Relaxed surfaces of Cs3Li2GeAsP2 (C2/m)

Miller indices refer to the conventional cell with roughly a = 6.4 Å, b = 19.0 Å, c = 8.2 Å, beta = 89.5°. A slab's termination, or an adsorbate's site, needn't be the most stable one. Unless it was free, the lattice is the bulk crystal's, which may come from another functional.

A (001) slab (4 As, 12 Cs, 4 Ge, 8 Li and 8 P atoms), relaxed in r2SCAN+rVV10:
36
Lattice="6.3767 0 0 -3.1883 9.5239 0 0 0 30.4002" pbc="T T F"
Cs 4.555 0 8.137
Cs 1.653 3.259 8.301
Cs -1.536 6.265 8.301
As 1.258 0 9.804
P 4.856 3.057 9.829
P 1.667 6.467 9.829
Li 3.115 1.587 11.096
Ge -0.074 1.741 11.096
Li 3.12 4.702 11.111
Li -0.068 4.822 11.111
Ge 3.114 7.782 11.096
Li -0.073 7.937 11.096
As 4.945 0 12.376
P 1.381 3.054 12.381
P -1.808 6.47 12.381
Cs 4.611 3.225 13.903
Cs 1.422 6.299 13.903
Cs 1.604 0 13.999
Cs 4.57 0 16.401
Cs 1.564 3.225 16.498
Cs -1.625 6.299 16.498
As 1.229 0 18.024
P 4.794 3.054 18.019
P 1.605 6.47 18.019
Li 3.059 1.587 19.304
Ge -0.128 1.741 19.304
Li 3.054 4.702 19.289
Li -0.134 4.822 19.289
Ge 3.06 7.782 19.304
Li -0.129 7.937 19.304
As 4.917 0 20.596
P 1.319 3.057 20.571
P -1.87 6.467 20.571
Cs 4.522 3.259 22.099
Cs 1.334 6.265 22.099
Cs 1.62 0 22.263

A (010) slab (4 As, 12 Cs, 4 Ge, 8 Li and 8 P atoms), relaxed in r2SCAN+rVV10:
36
Lattice="6.3767 0 0 -0.0674 8.2453 0 0 0 35.4279" pbc="T T F"
Cs 4.533 6.115 7.585
As 1.325 7.345 8.306
Li 2.993 0.059 10.02
Ge 0.227 8.159 10.171
P 4.845 7.084 11.179
Cs 4.701 2.822 11.261
Cs 1.674 5.227 11.322
P 1.438 1.438 11.433
Li 3.187 0.054 12.956
Li 0.001 0.059 13.092
Cs 4.821 5.455 14.429
Cs 1.498 2.889 14.61
P 4.636 1.325 14.668
P 1.67 6.959 14.653
Ge 3.183 0.015 15.961
Li 0.007 0.006 16.123
As 1.832 1.27 17.74
Cs 4.871 2.9 17.715
Cs 1.438 5.346 17.713
As 4.477 6.975 17.687
Li 6.303 8.239 19.305
Ge 3.126 8.23 19.467
P 4.639 1.286 20.775
Cs 4.812 5.356 20.818
P 1.673 6.92 20.76
Cs 1.488 2.79 20.999
Li 6.308 8.186 22.336
Li 3.123 8.191 22.471
P 4.871 6.807 23.995
Cs 4.636 3.018 24.106
P 1.464 1.162 24.249
Cs 1.608 5.424 24.167
Ge 6.082 0.087 25.257
Li 3.317 8.187 25.408
As 4.984 0.9 27.122
Cs 1.777 2.13 27.843

A (001) slab (6 As, 18 Cs, 6 Ge, 12 Li and 12 P atoms), relaxed in r2SCAN+rVV10 with the first 18 atoms held:
54
Lattice="6.3767 0 0 -3.1883 9.5239 0 0 0 38.6455" pbc="T T F"
Cs 4.568 0 16.435
Cs 1.555 3.228 16.511
Cs -1.633 6.296 16.511
As 1.244 0 18.027
P 4.784 3.078 18.019
P 1.596 6.446 18.019
Li 3.053 1.603 19.323
Ge -0.135 1.753 19.323
Li 3.053 4.692 19.323
Li -0.135 4.832 19.323
Ge 3.053 7.771 19.323
Li -0.135 7.921 19.323
As 4.863 0 20.618
P 1.323 3.078 20.626
P -1.866 6.446 20.626
Cs 4.552 3.228 22.135
Cs 1.363 6.296 22.135
Cs 1.538 0 22.21
Cs 4.555 0 8.137
Cs 1.653 3.259 8.301
Cs -1.536 6.265 8.301
As 1.258 0 9.804
P 4.856 3.057 9.829
P 1.667 6.467 9.829
Li 3.115 1.587 11.096
Ge -0.074 1.741 11.096
Li 3.12 4.702 11.111
Li -0.068 4.822 11.111
Ge 3.114 7.782 11.096
Li -0.073 7.937 11.096
As 4.945 0 12.376
P 1.381 3.054 12.381
P -1.808 6.47 12.381
Cs 4.611 3.225 13.903
Cs 1.422 6.299 13.903
Cs 1.604 0 13.999
Cs 4.503 0 24.647
Cs 1.496 3.225 24.743
Cs -1.692 6.299 24.743
As 1.162 0 26.269
P 4.726 3.054 26.264
P 1.538 6.47 26.264
Li 2.992 1.587 27.549
Ge -0.196 1.741 27.549
Li 2.986 4.702 27.535
Li -0.202 4.822 27.535
Ge 2.993 7.782 27.549
Li -0.196 7.937 27.549
As 4.849 0 28.842
P 1.251 3.057 28.816
P -1.937 6.467 28.816
Cs 4.454 3.259 30.344
Cs 1.266 6.265 30.344
Cs 1.552 0 30.508
